Relaxed structures from a DFT study of W on Co's site at the prismatic ⟨a⟩ edge dislocation in Co (P63/mmc)

They can include metastable forms and reference structures, such as a clean host or a free molecule. Learned potentials proposed many of the starting structures, and made any amorphous part.

The defect in the dipole's cell (Co647W, net moment 1067.5 μB), relaxed in RPBE with the first 420 atoms held:
648
Lattice="34.2018 0 0 1.196 26.1624 0 0 0 8.156" pbc="T T T"
Co 23.13 1.136 0.001
Co 25.724 1.114 0.001
Co 20.522 1.218 0.001
Co 28.325 1.156 0.001
Co 30.947 1.248 0.001
Co 17.907 1.325 0.001
Co 15.282 1.448 0.001
Co 33.582 1.363 0.001
Co 12.645 1.569 0.001
Co 10.004 1.654 0.001
Co 21.863 3.33 0.001
Co 24.433 3.286 0.001
Co 27.003 3.29 0.001
Co 29.584 3.343 0.001
Co 19.279 3.416 0.001
Co 32.184 3.433 0.001
Co 0.604 3.548 0.001
Co 16.681 3.523 0.001
Co 14.055 3.643 0.001
Co 3.256 3.677 0.001
Co 5.948 3.788 0.001
Co 8.689 3.794 0.001
Co 11.393 3.764 0.001
Co 20.625 5.539 0.001
Co 23.17 5.476 0.001
Co 25.712 5.454 0
Co 28.258 5.478 0
Co 30.814 5.542 0
Co 18.069 5.632 0.001
Co 33.387 5.639 0
Co 15.489 5.74 0.001
Co 1.791 5.756 0
Co 4.462 5.893 0
Co 12.86 5.859 0.001
Co 7.307 5.96 0.001
Co 10.089 5.976 0.001
Co 24.451 7.643 0
Co 26.961 7.641 0
Co 21.945 7.691 0.001
Co 29.471 7.686 0
Co 19.448 7.778 0.001
Co 31.973 7.774 0
Co 16.964 7.889 0.001
Co 34.456 7.896 0.001
Co 14.511 8.026 0.001
Co 2.693 8.055 0.001
Co 12.108 8.194 0.001
Co 5.075 8.252 0.001
Co 7.418 8.374 0.002
Co 9.756 8.363 0.001
Co 25.699 9.824 0
Co 28.177 9.848 0
Co 20.755 9.941 0.001
Co 23.222 9.857 0
Co 30.647 9.928 0
Co 33.101 10.05 0.001
Co 18.301 10.056 0.001
Co 1.332 10.203 0.001
Co 15.864 10.191 0.001
Co 13.442 10.341 0.001
Co 24.464 12.03 0
Co 26.921 12.021 0
Co 22.016 12.106 0.001
Co 29.372 12.085 0
Co 19.579 12.227 0.001
Co 31.811 12.207 0.001
Co 17.148 12.363 0.001
Co 25.688 14.207 0
Co 28.122 14.243 0
Co 23.255 14.27 0
Co 20.83 14.395 0.001
Co 30.55 14.361 0
Co 18.404 14.535 0.001
Co 24.494 16.426 0
Co 26.886 16.402 0
Co 29.284 16.504 0
Co 22.092 16.554 0.001
Co 19.679 16.699 0.001
Co 17.246 16.829 0.001
Co 23.391 18.729 0.001
Co 25.705 18.685 0
Co 28.006 18.699 0
Co 30.348 18.81 0.001
Co 21.021 18.854 0.001
Co 18.587 18.973 0.001
Co 22.736 20.983 0.001
Co 25.505 20.987 0.001
Co 28.481 20.964 0.001
Co 31.164 21.04 0.001
Co 20.099 21.076 0.001
Co 17.513 21.182 0.001
Co 24.211 23.03 0.001
Co 26.966 22.966 0.001
Co 21.553 23.127 0.001
Co 29.68 23.074 0.001
Co 18.925 23.246 0.001
Co 32.335 23.191 0.001
Co 16.319 23.366 0.001
Co 25.616 25.117 0.001
Co 28.252 25.14 0.001
Co 22.968 25.197 0.001
Co 30.901 25.236 0.001
Co 20.338 25.301 0.001
Co 17.711 25.425 0.001
Co 33.546 25.354 0.001
Co 15.089 25.548 0.001
Co 21.805 0.52 2.04
Co 24.421 0.459 2.04
Co 27.035 0.479 2.04
Co 19.189 0.621 2.04
Co 29.657 0.562 2.04
Co 16.566 0.744 2.04
Co 32.291 0.679 2.04
Co 13.939 0.867 2.04
Co 11.309 0.97 2.04
Co 23.138 2.623 2.04
Co 25.718 2.604 2.04
Co 28.304 2.644 2.04
Co 20.552 2.698 2.04
Co 30.901 2.732 2.04
Co 17.96 2.802 2.04
Co 33.513 2.845 2.04
Co 15.352 2.922 2.04
Co 1.942 2.969 2.04
Co 12.724 3.042 2.04
Co 4.597 3.087 2.04
Co 10.064 3.137 2.04
Co 7.308 3.195 2.04
Co 21.884 4.802 2.04
Co 24.435 4.759 2.039
Co 26.988 4.764 2.04
Co 29.547 4.817 2.04
Co 19.329 4.884 2.04
Co 32.116 4.905 2.04
Co 0.498 5.011 2.04
Co 16.766 4.986 2.04
Co 3.113 5.12 2.04
Co 14.178 5.092 2.04
Co 5.794 5.2 2.04
Co 8.76 5.176 2.04
Co 11.54 5.184 2.04
Co 23.183 6.936 2.039
Co 25.704 6.915 2.039
Co 28.227 6.94 2.039
Co 20.671 6.998 2.04
Co 30.746 7.003 2.039
Co 18.172 7.089 2.04
Co 33.251 7.098 2.04
Co 1.523 7.213 2.04
Co 15.695 7.195 2.04
Co 3.937 7.349 2.04
Co 13.263 7.314 2.04
Co 10.896 7.438 2.04
Co 6.281 7.463 2.041
Co 8.582 7.479 2.041
Co 21.96 9.141 2.04
Co 24.448 9.093 2.039
Co 26.944 9.091 2.039
Co 29.437 9.137 2.039
Co 19.489 9.227 2.04
Co 31.914 9.225 2.04
Co 17.037 9.339 2.04
Co 34.367 9.346 2.04
Co 2.593 9.495 2.04
Co 14.605 9.47 2.04
Co 12.192 9.616 2.04
Co 23.212 11.297 2.04
Co 25.688 11.263 2.039
Co 28.169 11.288 2.039
Co 20.752 11.383 2.04
Co 30.635 11.369 2.039
Co 18.31 11.501 2.04
Co 33.081 11.494 2.04
Co 15.879 11.634 2.04
Co 26.918 13.445 2.039
Co 21.997 13.539 2.04
Co 24.45 13.456 2.039
Co 29.378 13.515 2.039
Co 31.818 13.644 2.04
Co 19.564 13.668 2.04
Co 17.136 13.806 2.04
Co 25.687 15.6 2.039
Co 28.112 15.644 2.039
Co 23.259 15.68 2.039
Co 20.842 15.829 2.04
Co 30.534 15.785 2.04
Co 18.42 15.979 2.04
Co 24.53 17.805 2.039
Co 26.868 17.79 2.039
Co 29.211 17.906 2.04
Co 22.177 17.977 2.04
Co 19.773 18.144 2.04
Co 24.181 20.189 2.04
Co 26.966 20.205 2.04
Co 21.416 20.31 2.04
Co 29.812 20.266 2.04
Co 18.789 20.428 2.04
Co 22.882 22.404 2.04
Co 25.585 22.369 2.04
Co 28.327 22.375 2.04
Co 20.222 22.526 2.04
Co 31.02 22.483 2.04
Co 17.597 22.646 2.04
Co 24.272 24.513 2.04
Co 26.94 24.482 2.04
Co 21.631 24.599 2.04
Co 29.596 24.552 2.04
Co 18.995 24.721 2.04
Co 32.25 24.669 2.04
Co 16.37 24.843 2.04
Co 23.13 1.136 4.079
Co 25.724 1.114 4.079
Co 20.522 1.218 4.079
Co 28.325 1.156 4.079
Co 30.947 1.248 4.079
Co 17.907 1.325 4.079
Co 15.282 1.448 4.079
Co 33.582 1.363 4.079
Co 12.645 1.569 4.079
Co 10.004 1.654 4.079
Co 21.863 3.33 4.079
Co 24.433 3.286 4.079
Co 27.003 3.29 4.079
Co 29.584 3.343 4.079
Co 19.279 3.416 4.079
Co 32.184 3.433 4.079
Co 0.604 3.548 4.078
Co 16.681 3.523 4.079
Co 14.055 3.643 4.079
Co 3.256 3.677 4.079
Co 5.948 3.788 4.079
Co 8.689 3.794 4.079
Co 11.393 3.764 4.079
Co 20.625 5.539 4.079
Co 23.17 5.476 4.079
Co 25.712 5.454 4.078
Co 28.258 5.478 4.078
Co 30.814 5.542 4.078
Co 18.069 5.632 4.079
Co 33.387 5.639 4.078
Co 15.489 5.74 4.079
Co 1.791 5.756 4.078
Co 4.462 5.893 4.078
Co 12.86 5.859 4.079
Co 7.307 5.96 4.079
Co 10.089 5.976 4.079
Co 24.451 7.643 4.078
Co 26.961 7.641 4.078
Co 21.945 7.691 4.079
Co 29.471 7.686 4.078
Co 19.448 7.778 4.079
Co 31.973 7.774 4.078
Co 16.964 7.889 4.079
Co 34.456 7.897 4.079
Co 14.511 8.026 4.079
Co 2.693 8.055 4.079
Co 12.108 8.194 4.079
Co 5.075 8.252 4.079
Co 7.418 8.374 4.08
Co 9.756 8.363 4.079
Co 25.699 9.824 4.078
Co 28.177 9.848 4.078
Co 20.755 9.941 4.079
Co 23.222 9.857 4.078
Co 30.647 9.928 4.078
Co 33.101 10.05 4.079
Co 18.301 10.056 4.079
Co 1.332 10.203 4.079
Co 15.864 10.191 4.079
Co 13.442 10.341 4.079
Co 24.464 12.03 4.078
Co 26.921 12.021 4.078
Co 22.016 12.106 4.079
Co 29.372 12.085 4.078
Co 19.579 12.227 4.079
Co 31.811 12.207 4.079
Co 17.148 12.363 4.079
Co 25.688 14.207 4.078
Co 28.122 14.243 4.078
Co 23.255 14.27 4.078
Co 20.83 14.395 4.079
Co 30.55 14.361 4.078
Co 18.404 14.535 4.079
Co 24.494 16.426 4.078
Co 26.886 16.402 4.078
Co 29.284 16.504 4.078
Co 22.092 16.554 4.079
Co 19.679 16.699 4.079
Co 17.246 16.829 4.079
Co 23.391 18.729 4.079
Co 25.705 18.685 4.078
Co 28.006 18.699 4.078
Co 30.348 18.81 4.079
Co 21.021 18.854 4.079
Co 18.587 18.973 4.079
Co 22.736 20.983 4.079
Co 25.505 20.987 4.079
Co 28.481 20.964 4.079
Co 31.164 21.04 4.079
Co 20.099 21.076 4.079
Co 17.513 21.182 4.079
Co 24.211 23.03 4.079
Co 26.966 22.966 4.079
Co 21.553 23.127 4.079
Co 29.68 23.074 4.079
Co 18.925 23.246 4.079
Co 32.335 23.191 4.079
Co 16.319 23.366 4.079
Co 25.616 25.117 4.079
Co 28.252 25.14 4.079
Co 22.968 25.197 4.079
Co 30.901 25.236 4.079
Co 20.338 25.301 4.079
Co 17.711 25.425 4.079
Co 33.546 25.354 4.079
Co 15.089 25.548 4.079
Co 21.805 0.52 6.118
Co 24.421 0.459 6.118
Co 27.035 0.479 6.118
Co 19.189 0.621 6.118
Co 29.657 0.562 6.118
Co 16.566 0.744 6.118
Co 32.291 0.679 6.118
Co 13.939 0.867 6.118
Co 11.309 0.97 6.118
Co 23.138 2.623 6.118
Co 25.718 2.604 6.118
Co 28.304 2.644 6.118
Co 20.552 2.698 6.118
Co 30.901 2.732 6.118
Co 17.96 2.802 6.118
Co 33.513 2.845 6.118
Co 15.352 2.922 6.118
Co 1.942 2.969 6.118
Co 12.724 3.042 6.118
Co 4.597 3.087 6.118
Co 10.064 3.137 6.118
Co 7.308 3.195 6.118
Co 21.884 4.802 6.118
Co 24.435 4.759 6.117
Co 26.988 4.764 6.118
Co 29.547 4.817 6.118
Co 19.329 4.884 6.118
Co 32.116 4.905 6.118
Co 0.498 5.011 6.118
Co 16.766 4.986 6.118
Co 3.113 5.12 6.118
Co 14.178 5.092 6.118
Co 5.794 5.2 6.118
Co 8.76 5.176 6.118
Co 11.54 5.184 6.118
Co 23.183 6.936 6.117
Co 25.704 6.915 6.117
Co 28.227 6.94 6.117
Co 20.671 6.998 6.118
Co 30.746 7.003 6.117
Co 18.172 7.089 6.118
Co 33.251 7.098 6.118
Co 1.523 7.213 6.118
Co 15.695 7.195 6.118
Co 3.937 7.349 6.118
Co 13.263 7.314 6.118
Co 10.896 7.438 6.118
Co 6.281 7.463 6.119
Co 8.582 7.479 6.119
Co 21.96 9.141 6.118
Co 24.448 9.093 6.117
Co 26.944 9.091 6.117
Co 29.437 9.137 6.117
Co 19.489 9.227 6.118
Co 31.914 9.225 6.118
Co 17.037 9.339 6.118
Co 34.367 9.346 6.118
Co 2.593 9.495 6.118
Co 14.605 9.47 6.118
Co 12.192 9.616 6.118
Co 23.212 11.297 6.118
Co 25.688 11.263 6.117
Co 28.169 11.288 6.117
Co 20.752 11.383 6.118
Co 30.635 11.369 6.117
Co 18.31 11.501 6.118
Co 33.081 11.494 6.118
Co 15.879 11.634 6.118
Co 26.918 13.445 6.117
Co 21.997 13.539 6.118
Co 24.45 13.456 6.117
Co 29.378 13.515 6.117
Co 31.818 13.644 6.118
Co 19.564 13.668 6.118
Co 17.136 13.806 6.118
Co 25.687 15.6 6.117
Co 28.112 15.644 6.117
Co 23.259 15.68 6.117
Co 20.842 15.829 6.118
Co 30.534 15.785 6.118
Co 18.42 15.979 6.118
Co 24.53 17.805 6.117
Co 26.868 17.79 6.117
Co 29.211 17.906 6.117
Co 22.177 17.977 6.118
Co 19.773 18.144 6.118
Co 24.181 20.189 6.118
Co 26.966 20.205 6.118
Co 21.416 20.31 6.118
Co 29.812 20.266 6.118
Co 18.789 20.428 6.118
Co 22.882 22.404 6.118
Co 25.585 22.369 6.118
Co 28.327 22.375 6.118
Co 20.222 22.526 6.118
Co 31.02 22.483 6.118
Co 17.597 22.646 6.118
Co 24.272 24.513 6.118
Co 26.94 24.482 6.118
Co 21.631 24.599 6.118
Co 29.596 24.552 6.118
Co 18.995 24.721 6.118
Co 32.25 24.669 6.118
Co 16.37 24.843 6.118
Co 2.027 1.491 0.001
Co 4.681 1.609 0.001
Co 7.336 1.68 0.001
Co 3.75 10.371 0.002
Co 6.172 10.514 0.002
Co 11.025 10.486 0.002
Co 8.597 10.562 0.002
Co 34.24 12.359 0.001
Co 2.465 12.514 0.001
Co 14.72 12.501 0.001
Co 4.904 12.639 0.001
Co 12.286 12.628 0.001
Co 7.365 12.711 0.003
Co 9.834 12.704 0.001
Co 32.974 14.515 0.001
Co 1.202 14.665 0.001
Co 15.973 14.668 0.001
Co 3.648 14.791 0.002
Co 13.531 14.785 0.001
Co 6.111 14.863 0.002
Co 8.596 14.89 0.002
Co 11.07 14.869 0.002
Co 31.691 16.664 0.001
Co 34.118 16.813 0.001
Co 2.369 16.936 0.003
Co 14.794 16.94 0.001
Co 7.337 17.042 0.03
Co 12.322 17.026 0.003
Co 32.757 18.947 0.002
Co 1.024 19.063 0.001
Co 16.112 19.08 0.002
Co 3.523 19.161 0.002
Co 6.026 19.237 0.031
Co 11.11 19.232 0.002
Co 13.617 19.17 0.001
Co 8.604 19.264 0.03
Co 33.777 21.15 0.001
Co 2.155 21.259 0.003
Co 14.954 21.285 0.001
Co 4.72 21.353 0.002
Co 9.855 21.415 0.002
Co 12.403 21.368 0.003
Co 34.962 23.317 0.001
Co 3.37 23.434 0.001
Co 5.974 23.516 0.002
Co 11.147 23.548 0.001
Co 13.73 23.472 0.001
Co 8.562 23.559 0.002
Co 1.983 25.483 0.002
Co 4.62 25.599 0.001
Co 12.475 25.649 0.002
Co 7.243 25.683 0.001
Co 9.857 25.705 0.001
Co 0.73 0.807 2.04
Co 3.376 0.924 2.04
Co 6.025 1.021 2.04
Co 8.661 1.047 2.04
Co 5.001 9.654 2.04
Co 9.791 9.739 2.04
Co 7.399 9.759 2.041
Co 1.309 11.643 2.04
Co 3.732 11.795 2.04
Co 13.454 11.773 2.04
Co 6.161 11.916 2.04
Co 11.03 11.895 2.04
Co 8.596 11.955 2.04
Co 34.245 13.8 2.04
Co 14.706 13.942 2.04
Co 2.471 13.952 2.04
Co 4.908 14.071 2.04
Co 7.362 14.141 2.04
Co 9.821 14.131 2.04
Co 12.269 14.062 2.04
Co 32.951 15.955 2.04
Co 1.181 16.108 2.04
Co 15.982 16.112 2.04
Co 3.633 16.232 2.04
Co 13.53 16.226 2.04
Co 6.093 16.306 2.04
Co 8.596 16.332 2.04
Co 11.063 16.308 2.04
Co 31.589 18.102 2.04
Co 17.32 18.279 2.04
Co 34.024 18.262 2.04
Co 2.301 18.386 2.04
Co 14.838 18.389 2.04
Co 4.797 18.467 2.04
Co 7.32 18.522 2.04
Co 9.844 18.514 2.04
Co 12.343 18.475 2.04
Co 32.484 20.404 2.04
Co 16.212 20.536 2.04
Co 35.089 20.522 2.04
Co 3.464 20.619 2.04
Co 13.658 20.628 2.04
Co 6.021 20.701 2.04
Co 8.568 20.725 2.04
Co 11.111 20.689 2.04
Co 33.672 22.612 2.04
Co 2.091 22.729 2.04
Co 4.69 22.824 2.04
Co 12.419 22.837 2.04
Co 15 22.752 2.04
Co 7.276 22.875 2.04
Co 9.85 22.884 2.04
Co 34.895 24.798 2.04
Co 3.327 24.916 2.04
Co 5.952 25.007 2.04
Co 11.15 25.033 2.04
Co 13.757 24.951 2.04
Co 8.555 25.051 2.04
Co 6.026 19.237 4.049
Co 8.604 19.264 4.05
Co 2.027 1.491 4.079
Co 4.681 1.609 4.079
Co 7.336 1.68 4.079
Co 3.75 10.371 4.079
Co 6.171 10.514 4.08
Co 11.026 10.486 4.079
Co 8.597 10.562 4.079
Co 34.24 12.359 4.079
Co 2.465 12.514 4.079
Co 14.72 12.501 4.079
Co 4.904 12.639 4.08
Co 12.286 12.628 4.079
Co 7.365 12.711 4.078
Co 9.834 12.704 4.08
Co 32.974 14.515 4.079
Co 1.202 14.665 4.08
Co 15.973 14.668 4.079
Co 3.648 14.791 4.078
Co 13.531 14.785 4.079
Co 6.111 14.863 4.078
Co 8.596 14.89 4.078
Co 11.07 14.869 4.078
Co 31.691 16.664 4.079
Co 34.118 16.813 4.079
Co 2.369 16.936 4.078
Co 14.794 16.94 4.079
Co 4.851 17.028 4.09
Co 7.337 17.042 4.05
Co 12.322 17.026 4.078
Co 9.827 17.076 4.09
Co 32.757 18.947 4.078
Co 1.024 19.063 4.079
Co 16.112 19.08 4.079
Co 3.523 19.161 4.079
Co 11.109 19.232 4.078
Co 13.617 19.17 4.079
Co 33.777 21.15 4.079
Co 2.155 21.259 4.078
Co 14.954 21.285 4.079
Co 4.721 21.353 4.079
Co 7.291 21.389 4.09
Co 9.855 21.415 4.078
Co 12.403 21.368 4.078
Co 34.962 23.317 4.079
Co 3.37 23.434 4.079
Co 5.974 23.516 4.078
Co 11.147 23.548 4.079
Co 13.73 23.472 4.079
Co 8.562 23.558 4.078
Co 1.983 25.483 4.079
Co 4.62 25.599 4.079
Co 12.475 25.649 4.078
Co 7.243 25.683 4.08
Co 9.857 25.705 4.079
Co 0.728 0.808 6.118
Co 3.376 0.926 6.118
Co 6.025 1.023 6.118
Co 8.662 1.049 6.118
Co 5 9.653 6.118
Co 9.791 9.738 6.118
Co 7.399 9.757 6.119
Co 1.308 11.643 6.118
Co 3.73 11.792 6.118
Co 13.456 11.773 6.118
Co 6.16 11.912 6.118
Co 11.032 11.892 6.118
Co 8.597 11.951 6.118
Co 34.244 13.799 6.118
Co 2.469 13.95 6.118
Co 14.707 13.941 6.118
Co 4.906 14.064 6.118
Co 7.363 14.128 6.118
Co 9.825 14.124 6.118
Co 12.27 14.059 6.118
Co 32.949 15.955 6.118
Co 1.177 16.107 6.118
Co 15.984 16.111 6.118
Co 3.625 16.229 6.118
Co 13.533 16.225 6.118
Co 6.086 16.275 6.118
Co 8.603 16.302 6.118
Co 11.071 16.305 6.118
Co 31.588 18.103 6.118
Co 17.321 18.279 6.118
Co 34.02 18.262 6.118
Co 2.29 18.388 6.118
Co 14.842 18.389 6.118
Co 4.765 18.477 6.118
W 7.32 18.525 6.118
Co 9.875 18.525 6.118
Co 12.354 18.476 6.118
Co 32.483 20.404 6.118
Co 16.213 20.536 6.118
Co 35.085 20.523 6.118
Co 3.451 20.627 6.118
Co 13.662 20.63 6.118
Co 5.995 20.723 6.118
Co 8.594 20.749 6.118
Co 11.124 20.697 6.118
Co 33.67 22.613 6.118
Co 2.087 22.732 6.118
Co 4.681 22.833 6.118
Co 12.423 22.841 6.118
Co 15.002 22.753 6.118
Co 7.276 22.884 6.118
Co 9.858 22.893 6.118
Co 34.894 24.799 6.118
Co 3.324 24.92 6.118
Co 5.951 25.01 6.118
Co 11.152 25.037 6.118
Co 13.758 24.952 6.118
Co 8.556 25.054 6.118
Co 4.851 17.028 8.146
Co 9.826 17.076 8.146
Co 7.291 21.389 8.147

The defect in the perfect supercell (Co255W, net moment 417.9 μB), relaxed in RPBE with the first 38 atoms held:
256
Lattice="20.1267 0 0 10.0633 17.4302 0 0 0 8.156" pbc="T T T"
Co 10.063 1.453 0
Co 10.063 5.81 0
Co 8.805 7.989 0
Co 11.321 7.989 0
Co 15.095 10.168 0
Co 25.159 10.168 0
Co 18.869 12.346 0
Co 21.385 12.346 0
Co 20.127 14.525 0
Co 10.063 2.905 2.039
Co 10.063 7.263 2.039
Co 6.29 9.441 2.039
Co 13.837 9.441 2.039
Co 17.611 11.62 2.039
Co 20.127 11.62 2.039
Co 22.643 11.62 2.039
Co 18.869 13.799 2.039
Co 21.385 13.799 2.039
Co 20.127 15.978 2.039
Co 10.063 1.453 4.078
Co 10.063 5.81 4.078
Co 8.805 7.989 4.078
Co 11.321 7.989 4.078
Co 15.095 10.168 4.078
Co 25.159 10.168 4.078
Co 18.869 12.346 4.078
Co 21.385 12.346 4.078
Co 20.127 14.525 4.078
Co 10.063 2.905 6.117
Co 10.063 7.263 6.117
Co 6.29 9.441 6.117
Co 13.837 9.441 6.117
Co 17.611 11.62 6.117
Co 20.127 11.62 6.117
Co 22.643 11.62 6.117
Co 18.869 13.799 6.117
Co 21.385 13.799 6.117
Co 20.127 15.978 6.117
Co 2.562 1.451 -0.001
Co 5.049 1.452 -0.001
Co 7.556 1.454 0
Co 12.573 1.454 0
Co 15.081 1.453 0
Co 17.569 1.452 0
W 20.128 1.452 0
Co 3.784 3.638 0
Co 6.296 3.634 0
Co 8.808 3.633 0
Co 11.322 3.633 0
Co 13.835 3.634 0
Co 16.346 3.638 0
Co 21.406 3.671 0
Co 5.037 5.814 0
Co 7.55 5.812 -0.001
Co 12.579 5.812 0
Co 15.093 5.814 0
Co 17.606 5.826 -0.001
Co 20.128 5.826 -0.001
Co 22.651 5.825 -0.001
Co 6.292 7.991 0
Co 13.837 7.99 0
Co 16.35 7.996 0
Co 18.869 7.996 -0.001
Co 21.388 7.997 0
Co 23.906 7.995 0
Co 7.55 10.168 0
Co 10.065 10.166 0
Co 12.58 10.167 0
Co 17.612 10.17 0
Co 20.128 10.171 0
Co 22.644 10.171 0
Co 8.807 12.343 0
Co 11.324 12.342 0
Co 13.842 12.34 0
Co 16.356 12.346 0
Co 23.901 12.347 0
Co 26.415 12.341 0
Co 10.066 14.516 0
Co 12.591 14.512 -0.001
Co 15.102 14.521 0
Co 17.615 14.524 0
Co 22.642 14.525 0
Co 25.156 14.522 0
Co 27.667 14.513 0
Co 13.852 16.697 0
Co 16.362 16.703 0
Co 18.872 16.704 0
Co 21.385 16.704 0
Co 23.896 16.703 0
Co 26.406 16.698 0
Co 28.91 16.667 0.002
Co 3.784 0.721 2.039
Co 6.294 0.724 2.039
Co 8.805 0.725 2.04
Co 11.318 0.726 2.04
Co 13.829 0.725 2.039
Co 16.34 0.722 2.04
Co 2.506 2.9 2.026
Co 5.029 2.903 2.04
Co 7.546 2.904 2.039
Co 12.578 2.905 2.039
Co 15.094 2.904 2.04
Co 17.617 2.9 2.028
Co 3.771 5.083 2.04
Co 6.287 5.083 2.038
Co 8.803 5.083 2.039
Co 11.319 5.084 2.039
Co 13.835 5.083 2.038
Co 16.352 5.083 2.04
Co 18.864 5.095 2.04
Co 21.385 5.095 2.039
Co 5.03 7.262 2.039
Co 7.546 7.261 2.039
Co 12.577 7.262 2.039
Co 15.093 7.262 2.039
Co 17.607 7.268 2.039
Co 20.124 7.269 2.04
Co 22.642 7.268 2.039
Co 8.804 9.44 2.039
Co 11.32 9.44 2.039
Co 16.351 9.443 2.039
Co 18.867 9.444 2.039
Co 21.383 9.444 2.039
Co 23.899 9.442 2.04
Co 7.547 11.619 2.039
Co 10.062 11.619 2.039
Co 12.578 11.618 2.039
Co 15.095 11.618 2.04
Co 25.156 11.618 2.04
Co 8.804 13.799 2.04
Co 11.32 13.798 2.04
Co 13.84 13.792 2.039
Co 16.355 13.796 2.039
Co 23.897 13.797 2.039
Co 26.411 13.793 2.04
Co 10.062 15.985 2.028
Co 12.587 15.967 2.04
Co 15.1 15.972 2.04
Co 17.613 15.975 2.039
Co 22.639 15.976 2.039
Co 25.151 15.974 2.04
Co 27.664 15.969 2.04
Co 1.284 0.71 2.066
Co 18.843 0.711 2.066
Co 20.126 2.935 2.066
Co 2.531 1.461 4.078
Co 5.04 1.454 4.078
Co 7.552 1.454 4.078
Co 12.578 1.455 4.078
Co 15.091 1.454 4.078
Co 17.601 1.462 4.078
Co 20.129 1.454 4.078
Co 3.777 3.633 4.077
Co 6.292 3.633 4.078
Co 8.807 3.632 4.078
Co 11.323 3.633 4.078
Co 13.838 3.634 4.078
Co 16.354 3.634 4.077
Co 18.858 3.64 4.077
Co 21.4 3.64 4.078
Co 5.035 5.812 4.078
Co 7.549 5.811 4.078
Co 12.58 5.812 4.078
Co 15.095 5.812 4.078
Co 17.61 5.816 4.077
Co 20.129 5.812 4.077
Co 22.647 5.816 4.078
Co 6.291 7.99 4.078
Co 13.838 7.99 4.078
Co 16.352 7.993 4.078
Co 18.87 7.992 4.078
Co 21.387 7.992 4.078
Co 23.904 7.992 4.078
Co 7.55 10.169 4.078
Co 10.065 10.168 4.078
Co 12.58 10.168 4.078
Co 17.612 10.169 4.078
Co 20.128 10.169 4.078
Co 22.644 10.17 4.078
Co 8.808 12.347 4.078
Co 11.324 12.346 4.078
Co 13.84 12.344 4.078
Co 16.355 12.346 4.078
Co 23.902 12.348 4.078
Co 26.417 12.344 4.078
Co 10.066 14.524 4.078
Co 12.585 14.521 4.077
Co 15.099 14.524 4.078
Co 17.614 14.526 4.078
Co 22.644 14.526 4.078
Co 25.159 14.525 4.078
Co 27.674 14.521 4.079
Co 11.324 16.69 4.078
Co 13.84 16.705 4.077
Co 16.357 16.704 4.078
Co 18.872 16.704 4.078
Co 21.386 16.705 4.078
Co 23.901 16.705 4.078
Co 26.419 16.705 4.078
Co 28.935 16.691 4.078
Co 1.284 0.71 6.086
Co 3.784 0.721 6.115
Co 6.294 0.724 6.117
Co 8.805 0.725 6.116
Co 11.318 0.725 6.116
Co 13.829 0.724 6.117
Co 16.34 0.722 6.116
Co 18.841 0.71 6.089
Co 2.507 2.9 6.126
Co 5.03 2.903 6.116
Co 7.546 2.904 6.117
Co 12.577 2.905 6.117
Co 15.094 2.903 6.116
Co 17.616 2.9 6.128
Co 20.125 2.934 6.086
Co 3.771 5.083 6.115
Co 6.287 5.082 6.117
Co 8.803 5.083 6.117
Co 11.319 5.084 6.117
Co 13.835 5.083 6.117
Co 16.351 5.083 6.115
Co 18.864 5.095 6.116
Co 21.385 5.095 6.115
Co 5.03 7.262 6.117
Co 7.546 7.261 6.117
Co 12.578 7.262 6.117
Co 15.093 7.262 6.117
Co 17.606 7.267 6.116
Co 20.125 7.269 6.115
Co 22.642 7.267 6.117
Co 8.804 9.44 6.117
Co 11.32 9.44 6.117
Co 16.351 9.443 6.116
Co 18.867 9.444 6.117
Co 21.384 9.444 6.117
Co 23.899 9.442 6.116
Co 7.546 11.619 6.117
Co 10.062 11.618 6.117
Co 12.578 11.618 6.117
Co 15.095 11.618 6.116
Co 25.156 11.618 6.116
Co 8.804 13.799 6.116
Co 11.32 13.798 6.116
Co 13.84 13.793 6.116
Co 16.354 13.796 6.117
Co 23.897 13.797 6.117
Co 26.411 13.793 6.117
Co 10.062 15.985 6.128
Co 12.587 15.967 6.116
Co 15.1 15.973 6.115
Co 17.613 15.975 6.117
Co 22.639 15.976 6.117
Co 25.151 15.973 6.116
Co 27.664 15.969 6.116
Co 18.851 3.672 8.155
Co 11.349 16.667 8.155
